Relaxed crystal structures

NdBiO4 (C2/c), relaxed in r2SCAN:
{"group": "C2/c", "cell": {"a": 7.369, "b": 11.412, "c": 5.316, "beta": 130.08}, "sites": [["Nd", "4e", 0, 0.1359, 0.25], ["Bi", "4e", 0, 0.5996, 0.25], ["O", "8f", 0.1647, 0.2854, 0.6654], ["O", "8f", 0.238, 0.4717, 0.2227]]}

NdCoO3 (R-3c), relaxed in r2SCAN:
{"group": "R-3c", "cell": {"a": 5.399, "c": 12.701}, "sites": [["Nd", "6a", 0, 0, 0.25], ["Co", "6b", 0, 0, 0], ["O", "18e", 0.5653, 0, 0.25]]}

Nd2UO6 (P-3m1), relaxed in r2SCAN:
{"group": "P-3m1", "cell": {"a": 3.921, "c": 9.383}, "sites": [["U", "1a", 0, 0, 0], ["Nd", "2d", "1/3", "2/3", 0.3387], ["O", "2d", "1/3", "2/3", 0.0562], ["O", "2c", 0, 0, 0.2083], ["O", "2d", "1/3", "2/3", 0.5947]]}

Nd2UO6 (Immm), relaxed in r2SCAN:
{"group": "Immm", "cell": {"a": 3.913, "b": 11.366, "c": 5.502}, "sites": [["U", "2a", 0, 0, 0], ["Nd", "4g", 0, 0.3352, 0], ["O", "4j", 0.5, 0, 0.2236], ["O", "8l", 0, 0.1512, 0.2352]]}

NdTaO4 (Cmc21), relaxed in r2SCAN:
{"group": "Cmc2_1", "cell": {"a": 3.92, "b": 14.631, "c": 5.595}, "sites": [["Nd", "4a", 0, 0.1744, 0.955], ["Ta", "4a", 0, 0.4146, 0.0086], ["O", "4a", 0, 0.2993, 0.2167], ["O", "4a", 0, 0.3362, 0.7391], ["O", "4a", 0, 0.4679, 0.3575], ["O", "4a", 0, 0.9118, 0.0476]]}
